Relaxed structures from a DFT study of these cases:
- atomic C on the Al-terminated RuAl(100) surface; 1.4 C atoms/nm²
- subsurface interstitial C under the Al-terminated RuAl(100) surface; 1.4 C atoms/nm²
- inward diffusion of C at the Al-terminated RuAl(100) surface; 1.4 C atoms/nm²
- outward diffusion of C at the Al-terminated RuAl(100) surface; 1.4 C atoms/nm²
- the transition state for diffusion of C into the Al-terminated RuAl(100) surface; 1.4 C atoms/nm²

They can include metastable forms, forms that only their symmetry keeps from distorting, and reference structures, such as a clean host or a free molecule. Many lattices were held, and may come from another functional. Learned potentials proposed many of the starting structures, and made any amorphous part.

A slab (40 Al, 1 C and 32 Ru atoms), relaxed in rev-vdW-DF2 with the first 24 atoms held:
73
Lattice="8.4615 0 0 0 8.4615 0 0 0 25.5" pbc="T T F"
Al 0 0 5.5
Al 4.231 0 5.5
Al 2.115 2.115 5.5
Al 6.346 2.115 5.5
Al 0 4.231 5.5
Al 4.231 4.231 5.5
Al 2.115 6.346 5.5
Al 6.346 6.346 5.5
Ru 2.115 0 6.996
Ru 6.346 0 6.996
Ru 0 2.115 6.996
Ru 4.231 2.115 6.996
Ru 2.115 4.231 6.996
Ru 6.346 4.231 6.996
Ru 0 6.346 6.996
Ru 4.231 6.346 6.996
Al 0 0 8.492
Al 4.231 0 8.492
Al 2.115 2.115 8.492
Al 6.346 2.115 8.492
Al 0 4.231 8.492
Al 4.231 4.231 8.492
Al 2.115 6.346 8.492
Al 6.346 6.346 8.492
Ru 2.115 -0.001 9.987
Ru 6.347 -0.001 9.987
Ru 0 2.115 9.987
Ru 4.231 2.115 9.978
Ru 2.115 4.231 9.987
Ru 6.347 4.232 9.987
Ru 0 6.346 9.988
Ru 4.231 6.346 9.987
Al 4.231 0 11.471
Al 2.116 2.115 11.471
Al 6.346 2.115 11.471
Al 0 4.238 11.483
Al 4.231 4.23 11.471
Al 2.108 6.346 11.482
Al 6.354 6.346 11.482
Al 0 8.454 11.482
Ru 2.119 0.003 12.97
Ru 6.343 0.003 12.97
Ru 0 2.115 12.957
Ru 4.231 2.115 12.952
Ru 2.119 4.228 12.97
Ru 6.343 4.228 12.97
Ru 0 6.346 12.994
Ru 4.231 6.346 12.957
Al 0 0.016 14.468
Al 2.044 2.115 14.461
Al 6.418 2.115 14.461
Al 0 4.214 14.468
Al 4.231 4.302 14.462
Al 2.132 6.346 14.468
Al 6.33 6.346 14.468
Al 4.231 8.39 14.461
Ru 4.231 2.115 15.722
Ru 2.127 0.01 16.001
Ru 6.336 0.011 16.001
Ru 2.126 4.22 16.002
Ru 6.336 4.22 16.001
Ru 0.001 6.346 16.021
Ru 0.001 2.115 16.125
Ru 4.232 6.345 16.126
Al 0 4.232 17.292
Al 2.114 6.346 17.292
Al 6.348 6.346 17.293
Al 0.001 8.46 17.292
Al 4.231 0.172 17.394
Al 2.289 2.115 17.393
Al 6.174 2.115 17.393
Al 4.231 4.057 17.393
C 4.231 2.115 18.109

A slab (40 Al, 1 C and 32 Ru atoms), relaxed in rev-vdW-DF2 with the first 24 atoms held:
73
Lattice="8.4615 0 0 0 8.4615 0 0 0 25.5" pbc="T T F"
Al 0 0 5.5
Al 4.231 0 5.5
Al 2.115 2.115 5.5
Al 6.346 2.115 5.5
Al 0 4.231 5.5
Al 4.231 4.231 5.5
Al 2.115 6.346 5.5
Al 6.346 6.346 5.5
Ru 2.115 0 6.996
Ru 6.346 0 6.996
Ru 0 2.115 6.996
Ru 4.231 2.115 6.996
Ru 2.115 4.231 6.996
Ru 6.346 4.231 6.996
Ru 0 6.346 6.996
Ru 4.231 6.346 6.996
Al 0 0 8.492
Al 4.231 0 8.492
Al 2.115 2.115 8.492
Al 6.346 2.115 8.492
Al 0 4.231 8.492
Al 4.231 4.231 8.492
Al 2.115 6.346 8.492
Al 6.346 6.346 8.492
Ru 2.114 0.001 9.991
Ru 6.348 0.001 9.991
Ru 0 2.115 9.991
Ru 4.231 2.115 9.983
Ru 2.114 4.229 9.991
Ru 6.348 4.229 9.991
Ru 0 6.346 9.983
Ru 4.231 6.346 10.002
Al 0 0.006 11.488
Al 4.231 0.025 11.463
Al 2.109 2.115 11.488
Al 6.353 2.115 11.488
Al 0 4.224 11.488
Al 4.231 4.206 11.463
Al 2.091 6.346 11.463
Al 6.371 6.346 11.464
Ru 0 2.115 12.988
Ru 4.231 2.115 12.972
Ru 2.124 4.239 12.997
Ru 6.338 4.239 12.997
Ru 0 6.346 12.972
Ru 4.231 6.346 12.966
Ru 2.124 8.452 12.997
Ru 6.338 8.453 12.997
Al 4.231 0.093 14.491
Al 2.12 2.115 14.477
Al 6.342 2.115 14.477
Al 4.231 4.138 14.492
Al 0 4.235 14.477
Al 2.023 6.346 14.492
Al 6.44 6.346 14.492
Al 0 8.457 14.477
C 4.231 6.346 14.815
Ru 0 2.115 16.009
Ru 4.231 2.115 16.073
Ru 2.139 4.253 16.083
Ru 6.324 4.253 16.083
Ru 0 6.346 16.072
Ru 2.139 8.438 16.082
Ru 6.324 8.438 16.083
Ru 4.231 6.346 16.653
Al 0.001 0.031 17.304
Al 2.085 2.115 17.303
Al 6.377 2.115 17.303
Al 0 4.199 17.303
Al 4.231 0.147 17.489
Al 4.231 4.083 17.489
Al 1.969 6.346 17.489
Al 6.494 6.346 17.489

A slab (40 Al, 1 C and 32 Ru atoms), relaxed in rev-vdW-DF2 with the first 24 atoms held:
73
Lattice="8.4615 0 0 0 8.4615 0 0 0 25.5" pbc="T T F"
Al 0 0 5.5
Al 4.231 0 5.5
Al 2.115 2.115 5.5
Al 6.346 2.115 5.5
Al 0 4.231 5.5
Al 4.231 4.231 5.5
Al 2.115 6.346 5.5
Al 6.346 6.346 5.5
Ru 2.115 0 6.996
Ru 6.346 0 6.996
Ru 0 2.115 6.996
Ru 4.231 2.115 6.996
Ru 2.115 4.231 6.996
Ru 6.346 4.231 6.996
Ru 0 6.346 6.996
Ru 4.231 6.346 6.996
Al 0 0 8.492
Al 4.231 0 8.492
Al 2.115 2.115 8.492
Al 6.346 2.115 8.492
Al 0 4.231 8.492
Al 4.231 4.231 8.492
Al 2.115 6.346 8.492
Al 6.346 6.346 8.492
Ru 4.283 2.115 9.985
Ru 8.41 2.115 9.985
Ru 6.346 4.24 10.012
Ru 2.115 4.283 9.985
Ru 4.239 6.346 10.012
Ru 8.453 6.346 10.012
Ru 2.115 8.41 9.985
Ru 6.346 8.453 10.012
Al 2.115 2.115 11.11
Al 6.346 2.115 11.523
Al 4.249 4.249 11.51
Al 8.443 4.249 11.51
Al 2.115 6.346 11.523
Al 4.249 8.444 11.51
Al 8.443 8.444 11.51
Al 6.346 6.346 11.558
Ru 6.346 0.043 13.046
Ru 2.115 0.077 13.043
Ru 0.077 2.115 13.043
C 2.115 2.115 13.03
Ru 4.153 2.115 13.043
Ru 2.115 4.153 13.043
Ru 6.346 4.188 13.046
Ru 0.043 6.346 13.046
Ru 4.187 6.346 13.046
Al 6.346 6.346 14.516
Al 6.345 2.116 14.571
Al 4.243 4.244 14.563
Al 8.447 4.244 14.563
Al 2.115 6.346 14.57
Al 4.243 8.448 14.563
Al 8.447 8.448 14.563
Al 2.114 2.115 14.946
Ru 6.345 0.004 16.113
Ru 6.345 4.227 16.113
Ru 0.004 6.346 16.112
Ru 4.226 6.346 16.114
Ru 4.245 2.115 16.183
Ru 8.445 2.115 16.183
Ru 2.114 4.246 16.183
Ru 2.115 8.446 16.183
Al 6.345 2.116 17.418
Al 4.249 4.249 17.402
Al 8.442 4.25 17.402
Al 2.114 6.346 17.418
Al 6.346 6.346 17.361
Al 4.249 8.443 17.402
Al 8.442 8.443 17.401
Al 2.115 2.116 17.519

A slab (40 Al, 1 C and 32 Ru atoms), relaxed in rev-vdW-DF2 with the first 24 atoms held:
73
Lattice="8.4615 0 0 0 8.4615 0 0 0 25.5" pbc="T T F"
Al 0 0 5.5
Al 4.231 0 5.5
Al 2.115 2.115 5.5
Al 6.346 2.115 5.5
Al 0 4.231 5.5
Al 4.231 4.231 5.5
Al 2.115 6.346 5.5
Al 6.346 6.346 5.5
Ru 2.115 0 6.996
Ru 6.346 0 6.996
Ru 0 2.115 6.996
Ru 4.231 2.115 6.996
Ru 2.115 4.231 6.996
Ru 6.346 4.231 6.996
Ru 0 6.346 6.996
Ru 4.231 6.346 6.996
Al 0 0 8.492
Al 4.231 0 8.492
Al 2.115 2.115 8.492
Al 6.346 2.115 8.492
Al 0 4.231 8.492
Al 4.231 4.231 8.492
Al 2.115 6.346 8.492
Al 6.346 6.346 8.492
Ru 2.116 0 9.98
Ru 6.352 0.002 9.983
Ru 0 2.116 9.98
Ru 4.225 2.114 9.983
Ru 2.114 4.225 9.983
Ru 6.339 4.238 10.01
Ru 4.238 6.339 10.011
Ru 0.002 6.352 9.983
Al 6.348 2.13 11.45
Al 8.447 4.229 11.449
Al 2.13 6.348 11.449
Al 4.229 8.447 11.45
Al 0.018 0.018 11.482
Al 2.098 2.098 11.482
Al 4.207 4.207 11.469
Al 6.37 6.37 11.469
Ru 6.343 0.053 12.946
Ru 4.235 2.063 12.946
Ru 2.063 4.234 12.946
Ru 0.053 6.343 12.946
Ru 8.43 2.147 12.984
Ru 2.147 8.43 12.984
Ru 6.304 4.274 13.055
Ru 4.274 6.303 13.055
C 5.289 5.288 14.444
Al 4.242 0.025 14.482
Al 0.054 0.054 14.467
Al 2.061 2.061 14.467
Al 6.335 2.09 14.482
Al 3.922 3.922 14.477
Al 0.025 4.242 14.482
Al 2.091 6.335 14.482
Al 6.655 6.655 14.477
Ru 6.309 4.268 15.972
Ru 4.268 6.309 15.973
Ru 6.35 0.031 16.103
Ru 4.227 2.084 16.102
Ru 8.435 2.142 16.079
Ru 2.084 4.227 16.103
Ru 0.031 6.35 16.103
Ru 2.142 8.435 16.08
Al 0.017 0.018 17.322
Al 2.097 2.098 17.322
Al 6.332 2.157 17.334
Al 4.213 4.212 17.33
Al 8.42 4.245 17.334
Al 2.157 6.332 17.334
Al 6.364 6.364 17.33
Al 4.245 8.42 17.334

A slab (40 Al, 1 C and 32 Ru atoms), relaxed in rev-vdW-DF2 with the first 24 atoms held:
73
Lattice="8.4615 0 0 0 8.4615 0 0 0 25.5" pbc="T T F"
Al 0 0 5.5
Al 4.231 0 5.5
Al 2.115 2.115 5.5
Al 6.346 2.115 5.5
Al 0 4.231 5.5
Al 4.231 4.231 5.5
Al 2.115 6.346 5.5
Al 6.346 6.346 5.5
Ru 2.115 0 6.996
Ru 6.346 0 6.996
Ru 0 2.115 6.996
Ru 4.231 2.115 6.996
Ru 2.115 4.231 6.996
Ru 6.346 4.231 6.996
Ru 0 6.346 6.996
Ru 4.231 6.346 6.996
Al 0 0 8.492
Al 4.231 0 8.492
Al 2.115 2.115 8.492
Al 6.346 2.115 8.492
Al 0 4.231 8.492
Al 4.231 4.231 8.492
Al 2.115 6.346 8.492
Al 6.346 6.346 8.492
Ru 2.116 -0.001 9.987
Ru 6.346 0 9.986
Ru 0 2.116 9.987
Ru 4.231 2.116 9.986
Ru 2.116 4.231 9.986
Ru 6.349 4.229 9.984
Ru 0 6.346 9.986
Ru 4.229 6.349 9.984
Al 4.231 0.003 11.478
Al 2.117 2.117 11.473
Al 6.346 2.113 11.478
Al 0.003 4.231 11.478
Al 4.235 4.235 11.472
Al 2.113 6.346 11.478
Al 6.342 6.342 11.472
Al 8.46 8.46 11.473
Ru 2.104 0.012 12.98
Ru 0.012 2.104 12.98
Ru 4.227 2.119 12.969
Ru 2.119 4.227 12.969
Ru 6.353 4.224 12.962
Ru 4.224 6.353 12.962
Ru 8.458 6.35 12.969
Ru 6.35 8.458 12.969
Al 4.207 0.015 14.442
Al 6.37 2.1 14.442
Al 0.015 4.207 14.442
Al 4.24 4.24 14.431
Al 6.337 6.337 14.431
Al 2.1 6.37 14.442
Al 0.002 0.002 14.49
Al 2.113 2.113 14.49
Ru 4.243 2.124 15.987
Ru 2.124 4.243 15.987
Ru 6.371 4.206 15.977
Ru 8.453 6.335 15.987
Ru 4.206 6.371 15.977
Ru 6.335 8.453 15.987
Ru 2.065 0.051 16.11
Ru 0.051 2.065 16.11
Al 4.241 0.018 17.243
Al 6.337 2.097 17.243
Al 0.018 4.241 17.243
Al 4.27 4.27 17.233
Al 2.097 6.336 17.243
Al 6.308 6.307 17.233
Al 2.351 2.351 17.505
Al 8.226 8.227 17.504
C 1.058 1.058 17.824

A slab (40 Al, 1 C and 32 Ru atoms), relaxed in rev-vdW-DF2 with the first 24 atoms held:
73
Lattice="8.4615 0 0 0 8.4615 0 0 0 25.5" pbc="T T F"
Al 0 0 5.5
Al 4.231 0 5.5
Al 2.115 2.115 5.5
Al 6.346 2.115 5.5
Al 0 4.231 5.5
Al 4.231 4.231 5.5
Al 2.115 6.346 5.5
Al 6.346 6.346 5.5
Ru 2.115 0 6.996
Ru 6.346 0 6.996
Ru 0 2.115 6.996
Ru 4.231 2.115 6.996
Ru 2.115 4.231 6.996
Ru 6.346 4.231 6.996
Ru 0 6.346 6.996
Ru 4.231 6.346 6.996
Al 0 0 8.492
Al 4.231 0 8.492
Al 2.115 2.115 8.492
Al 6.346 2.115 8.492
Al 0 4.231 8.492
Al 4.231 4.231 8.492
Al 2.115 6.346 8.492
Al 6.346 6.346 8.492
Ru 2.119 0 9.986
Ru 6.343 0 9.986
Ru 0 2.115 9.987
Ru 4.231 2.113 9.986
Ru 2.116 4.231 9.988
Ru 6.346 4.231 9.988
Ru 0 6.346 9.987
Ru 4.231 6.349 9.986
Al 0 0 11.458
Al 4.231 0 11.481
Al 2.119 2.112 11.476
Al 6.343 2.113 11.476
Al 0 4.231 11.46
Al 4.231 4.231 11.46
Al 2.119 6.349 11.476
Al 6.343 6.349 11.476
Ru 2.117 0 12.979
Ru 6.346 0 12.978
Ru 0.001 2.078 12.965
Ru 4.231 2.117 12.983
Ru 2.154 4.231 12.972
Ru 6.307 4.231 12.972
Ru 4.231 6.344 12.983
Ru 0.001 6.383 12.965
Al 0 4.231 14.184
Al 0 0 14.471
Al 4.231 0 14.47
Al 2.13 2.105 14.457
Al 6.332 2.104 14.455
Al 4.23 4.231 14.486
Al 2.129 6.356 14.457
Al 6.333 6.357 14.456
Ru 0.001 2.197 16.03
Ru 0.001 6.264 16.03
Ru 2.088 0 16.054
Ru 6.375 0 16.053
Ru 4.232 2.141 16.061
Ru 2.029 4.231 16.087
Ru 6.433 4.231 16.079
Ru 4.232 6.32 16.061
C 0 4.23 16.191
Al 0 0 17.313
Al 4.232 0 17.29
Al 4.231 4.23 17.327
Al 2.127 2.089 17.361
Al 6.337 2.091 17.36
Al 2.127 6.373 17.361
Al 6.337 6.37 17.359
Al 0.002 4.229 18.243
